Relaxed structures: CdBr2 on GeSe

In the stack, the two sheets are strained by up to about 3% to share a cell.

The stack (Br30Cd15Ge24Se24), relaxed in r2SCAN+rVV10:
93
Lattice="11.9189 0 0 2.2889 17.3838 0 0 0 23.1723" pbc="T T F"
Ge 5.568 2.725 7.009
Ge 11.528 2.726 7.007
Ge 1.984 5.624 7.002
Ge 7.944 5.623 7.001
Ge 4.344 8.521 6.999
Ge 10.307 8.521 6.984
Ge 6.709 11.417 7.005
Ge 12.672 11.418 6.976
Ge 3.13 14.313 6.98
Ge 9.084 14.314 7.005
Ge 5.489 17.21 6.995
Ge 11.449 17.211 7.006
Se 5.735 0.176 7.121
Se 11.693 0.176 7.133
Se 2.144 3.073 7.126
Se 8.102 3.075 7.131
Se 4.514 5.969 7.109
Se 10.473 5.972 7.13
Se 6.877 8.867 7.101
Se 12.839 8.868 7.117
Se 3.289 11.765 7.106
Se 9.243 11.767 7.111
Se 5.66 14.661 7.107
Se 11.615 14.664 7.125
Se 9.864 8.869 9.442
Se 12.233 11.762 9.432
Se 2.686 14.654 9.441
Se 2.761 0.169 9.463
Se 8.715 0.17 9.474
Se 5.124 3.074 9.478
Se 11.084 3.074 9.476
Se 1.539 5.973 9.473
Se 7.495 5.975 9.467
Se 3.905 8.865 9.471
Se 6.268 11.758 9.475
Se 8.637 14.653 9.476
Ge 2.587 2.727 9.591
Ge 8.546 2.723 9.598
Ge 4.961 5.632 9.574
Ge 10.922 5.625 9.598
Ge 1.364 8.524 9.583
Ge 7.329 8.531 9.561
Ge 3.721 11.419 9.571
Ge 9.695 11.421 9.568
Ge 6.099 14.31 9.573
Ge 12.074 14.309 9.584
Ge 2.516 17.206 9.595
Ge 8.467 17.206 9.585
Br 2.311 1.332 13.026
Br 6.292 1.335 13.017
Br 10.258 1.33 13.013
Br 4.356 4.797 13.026
Br 8.34 4.804 13.019
Br 12.306 4.801 13.018
Br 2.439 8.276 13.026
Br 6.401 8.272 13.026
Br 10.387 8.277 13.029
Br 4.489 11.76 13.03
Br 8.447 11.756 13.024
Br 12.431 11.762 13.037
Br 2.555 15.244 13.034
Br 6.538 15.246 13.025
Br 10.498 15.239 13.017
Cd 0.304 0.172 14.597
Cd 4.285 0.171 14.597
Cd 8.259 0.171 14.592
Cd 2.355 3.646 14.599
Cd 6.335 3.642 14.595
Cd 10.3 3.643 14.593
Cd 4.405 7.121 14.599
Cd 8.381 7.116 14.598
Cd 12.345 7.119 14.597
Cd 2.476 10.599 14.601
Cd 6.454 10.597 14.6
Cd 10.422 10.595 14.598
Cd 4.527 14.079 14.6
Cd 8.504 14.077 14.596
Cd 12.464 14.079 14.601
Br 0.351 2.484 16.168
Br 4.326 2.483 16.167
Br 8.299 2.484 16.172
Br 2.398 5.962 16.167
Br 6.372 5.96 16.169
Br 10.347 5.959 16.173
Br 4.445 9.442 16.169
Br 8.418 9.437 16.168
Br 12.395 9.438 16.172
Br 2.523 12.916 16.168
Br 6.493 12.919 16.168
Br 10.464 12.914 16.171
Br 4.569 16.392 16.167
Br 8.541 16.393 16.168
Br 12.512 16.393 16.169
